Relaxed point defects in Ba3Sn2S7 (P21/c)

Each is one defect in a periodic cell, named by the atoms that it adds and removes. Nearby atoms may have rearranged, and its site needn't be the most stable one. Unless it was free, the lattice is the bulk crystal's, which may come from another functional.

Sn in place of one S atom (Ba24S55Sn17, charge -1, atomic moments summing to 0.6 μB), loosely relaxed in r2SCAN+rVV10:
96
Lattice="11.0814 -6.7697 -0.0135 11.0814 6.7697 -0.0135 -3.52 0 18.4114" pbc="T T T"
Sn 3.289 -1.205 0.051
S 20.052 -0.669 0.167
S 10.187 -1.27 0.766
S 5.421 -1.279 1.019
Sn 12.113 -2.727 1.096
S 16.25 -1.407 1.093
S 12.882 4.007 1.204
Ba 10.825 1.603 1.791
Ba 15.531 1.733 1.954
Ba 4.591 1.868 2.094
S 7.731 1.906 2.081
Ba 10.701 -5.649 2.229
S 7.676 -4.584 2.16
Ba 18.749 -1.718 2.947
Ba 7.947 -1.503 3.017
S 13.087 0.252 3.518
S 2.23 0.299 3.627
Sn 12.965 4.739 3.594
Sn 12.77 -2.095 3.779
S 10.817 3.839 4.164
S 10.704 -3.137 4.501
S 14.764 3.53 4.512
S 14.684 -3.209 4.618
S 16.711 0.14 4.613
S 5.719 0.125 4.697
S 20.587 0.238 4.961
S 9.672 0.43 5.012
Sn 18.531 1.319 5.537
S 7.189 -3.111 5.629
Sn 7.538 1.313 5.593
S 7.169 3.642 5.668
Ba 12.576 1.865 6.105
Ba 12.601 -4.98 6.241
S 1.613 -1.301 7.018
S 12.713 -1.205 7.027
Ba 9.569 -1.92 7.24
Ba 4.829 -1.593 7.183
Ba 15.904 -1.571 7.18
Ba 9.552 4.787 7.21
S 18.699 0.51 7.92
S 7.674 0.552 8.005
S 15.088 1.876 8.036
S 4.023 1.823 8.091
S 11.383 -4.071 9.028
S 11.4 2.682 8.995
Sn 6.093 2.008 9.149
Sn 17.161 1.977 9.108
Sn 12.577 -2.015 9.254
Sn 12.559 4.753 9.269
S 7.262 -2.732 9.38
S 7.264 4.078 9.395
S 14.658 -1.868 10.304
S 3.552 -1.811 10.331
S -0.102 -0.542 10.421
S 11.013 -0.541 10.392
Ba 13.83 1.556 11.149
Ba 9.066 -4.858 11.196
Ba 9.104 1.951 11.168
S 17.029 1.18 11.338
Ba 2.767 1.58 11.252
S 5.965 1.27 11.4
Ba 6.065 -1.836 12.205
Ba 6.068 4.864 12.271
S 11.46 -3.677 12.711
S 11.492 3.144 12.709
Sn 0.027 -1.303 12.824
Sn 11.174 -1.341 12.785
S 9.042 -0.367 13.31
S 8.993 6.369 13.436
S 13.035 -0.173 13.637
S 3.949 -3.613 13.755
S 1.847 -0.127 13.759
S 3.943 3.201 13.886
S 7.865 -3.762 14.098
S 7.878 2.932 14.182
Sn 5.771 -4.745 14.749
S 5.373 -0.275 14.812
S 16.556 -0.304 14.845
Sn 5.752 2.074 14.917
Ba 10.903 1.535 15.292
Ba 10.806 -5.122 15.409
S 10.991 -1.902 15.981
Ba 3.021 -1.911 16.235
Ba 7.858 -1.318 16.195
S 10.919 4.719 16.224
Ba 14.152 -1.836 16.43
Ba 7.779 5.204 16.463
S 5.88 -3.851 17.071
S 13.369 1.648 17.247
S 5.806 2.784 17.259
S 1.988 2.086 17.442
S 9.696 0.894 18.077
Sn 4.051 0.965 18.148
Sn 10.684 -1.315 18.3
S -1.581 0.773 18.286
Sn 15.446 1.454 18.306

Sn in place of one Ba atom (Ba23S56Sn17, charge +2), loosely relaxed in r2SCAN+rVV10:
96
Lattice="11.0814 -6.7697 -0.0135 11.0814 6.7697 -0.0135 -3.52 0 18.4114" pbc="T T T"
Sn 14.53 -1.445 0.022
Sn 19.318 1.462 0.021
S 9.255 -0.608 0.172
S 20.985 -0.113 0.909
S 12.837 -2.905 1.03
S 16.564 -2.03 1.034
S 5.486 -1.772 1.104
S 12.818 3.977 1.099
Ba 10.966 1.514 1.888
Ba 4.506 1.743 1.95
Ba 15.582 1.95 2.066
S 7.77 2.033 2.174
S 8.003 -4.396 2.272
Sn 10.299 -5.325 2.926
Ba 7.9 -1.286 2.995
Ba 7.799 5.094 3.012
Sn 13.017 -2.134 3.349
S 1.553 0.543 3.324
Sn 12.643 4.858 3.417
S 13.193 0.207 3.543
S 10.796 -3.079 3.989
S 10.633 3.828 4.143
S 14.535 3.885 4.429
S 14.744 -3.264 4.461
S 16.736 0.174 4.509
S 5.661 0.209 4.663
S 9.508 -6.302 5.037
S 9.62 0.449 5.022
S 7.096 -2.992 5.541
Sn 7.478 1.373 5.638
Sn 18.375 1.452 5.588
S 7.137 3.708 5.672
Ba 12.497 1.916 6.087
Ba 12.627 -4.825 6.216
S 12.581 -1.315 6.923
S 1.481 -1.182 7.006
Ba 15.806 -1.548 7.126
Ba 4.73 -1.495 7.193
Ba 9.429 -1.876 7.279
Ba 9.449 4.813 7.331
S 18.64 0.576 7.888
S 15.066 1.819 7.902
S 7.634 0.639 8.014
S 4.005 1.781 8.023
S 11.235 -4.072 8.945
S 11.283 2.706 8.944
Sn 17.062 2.041 9.099
Sn 12.491 -2.045 9.201
Sn 6.014 2.061 9.187
Sn 12.463 4.771 9.229
S 7.149 -2.674 9.38
S 7.136 4.144 9.485
S 14.604 -1.953 10.19
S 3.483 -1.935 10.256
S 10.997 -0.512 10.377
S -0.164 -0.561 10.458
Ba 2.671 1.521 11.143
Ba 13.717 1.569 11.076
Ba 8.999 -4.866 11.216
Ba 8.995 1.927 11.244
S 16.919 1.275 11.337
S 5.87 1.179 11.379
Ba 5.899 -1.892 12.256
Ba 5.859 5.007 12.36
S 11.43 -3.688 12.641
Sn 11.225 -1.347 12.742
S 11.429 3.054 12.715
Sn 0.069 -1.379 12.841
S 9.202 -0.328 13.498
S 9.085 6.395 13.518
S 13.204 -0.327 13.573
S 1.959 -0.239 13.679
S 3.85 3.071 13.832
S 3.827 -3.724 13.903
S 7.822 -3.759 14.113
S 7.828 3.068 14.101
Sn 5.753 -4.73 14.825
Sn 5.776 2.066 14.752
S 5.595 -0.275 14.89
S 16.654 -0.291 15.212
Ba -0.105 1.562 15.31
Ba 11.293 1.416 15.361
S 11.078 -2.1 16.136
S 11.148 4.452 16.169
Ba 14.194 -1.974 16.294
Ba 3.224 -1.753 16.335
Ba 8.004 -1.426 16.367
Ba 8.073 5.226 16.447
S 5.883 -3.713 17.108
S 5.846 2.998 17.157
S 2.345 1.325 17.26
S 13.64 1.089 17.634
S -1.177 0.636 18.174
S 9.959 0.7 18.249
Sn 4.426 1.37 18.304
Sn -0.045 -1.416 18.371

Sn in place of one Ba atom (Ba23S56Sn17, charge +1, atomic moments summing to 0.7 μB), relaxed in r2SCAN+rVV10:
96
Lattice="11.0814 -6.7697 -0.0135 11.0814 6.7697 -0.0135 -3.52 0 18.4114" pbc="T T T"
Sn 19.256 1.381 -0.005
Sn 14.464 -1.449 0.063
S 9.228 -0.621 0.173
S 20.79 -0.351 0.682
S 12.782 -2.891 1.113
S 16.527 -1.933 1.067
S 5.451 -1.73 1.111
S 12.822 3.963 1.124
Ba 10.95 1.51 1.913
Ba 4.49 1.775 1.982
Ba 15.622 1.913 2.031
S 7.903 -4.466 2.223
S 7.759 2.048 2.181
Sn 10.435 -5.235 2.739
Ba 7.906 -1.351 2.992
Ba 7.839 5.14 3.002
Sn 12.959 -2.077 3.437
S 1.725 0.464 3.397
Sn 12.723 4.828 3.461
S 13.233 0.262 3.551
S 10.79 -2.977 4.152
S 10.683 3.819 4.168
S 14.719 -3.225 4.494
S 16.773 0.178 4.533
S 14.589 3.78 4.457
S 5.678 0.199 4.662
S 9.594 -6.276 4.931
S 9.624 0.454 5.009
Sn 18.483 1.441 5.523
S 7.124 -3.005 5.555
Sn 7.49 1.375 5.629
S 7.144 3.708 5.655
Ba 12.516 1.916 6.104
Ba 12.612 -4.839 6.2
S 12.618 -1.265 6.963
S 1.514 -1.193 7.011
Ba 15.833 -1.535 7.122
Ba 9.475 -1.882 7.249
Ba 4.746 -1.518 7.181
Ba 9.483 4.843 7.262
S 18.704 0.6 7.863
S 15.069 1.801 7.941
S 7.646 0.622 8.007
S 4.002 1.767 8.034
S 11.26 -4.063 8.96
S 11.284 2.717 8.953
Sn 17.1 2.026 9.075
Sn 12.504 -2.033 9.218
Sn 6.028 2.056 9.164
Sn 12.48 4.769 9.234
S 7.173 -2.679 9.369
S 7.169 4.133 9.441
S 14.613 -1.959 10.218
S 3.497 -1.933 10.27
S 11.01 -0.502 10.399
S -0.138 -0.548 10.457
Ba 13.747 1.569 11.106
Ba 9.011 -4.865 11.209
Ba 2.683 1.533 11.161
Ba 9.009 1.929 11.236
S 16.953 1.246 11.314
S 5.888 1.208 11.375
Ba 5.937 -1.879 12.249
Ba 5.915 4.971 12.325
S 11.429 -3.682 12.664
S 11.43 3.059 12.716
Sn 0.065 -1.374 12.838
Sn 11.198 -1.341 12.762
S 9.146 -0.352 13.483
S 9.072 6.388 13.497
S 13.143 -0.293 13.618
S 1.95 -0.237 13.69
S 3.868 3.1 13.841
S 3.845 -3.685 13.867
S 7.823 -3.773 14.107
S 7.841 3.045 14.134
Sn 5.741 -4.731 14.812
Sn 5.77 2.063 14.777
S 5.563 -0.28 14.887
S 16.62 -0.303 15.088
Ba -0.128 1.543 15.327
Ba 11.173 1.443 15.37
S 11.04 -2.132 16.181
S 11.097 4.5 16.183
Ba 14.179 -1.935 16.323
Ba 3.196 -1.785 16.354
Ba 7.96 -1.466 16.38
Ba 7.998 5.274 16.479
S 5.85 -3.758 17.104
S 5.832 2.982 17.161
S 2.331 1.346 17.267
S 13.58 1.155 17.51
S -1.235 0.666 18.197
S 9.879 0.685 18.245
Sn 4.408 1.364 18.32
Sn -0.094 -1.386 18.4
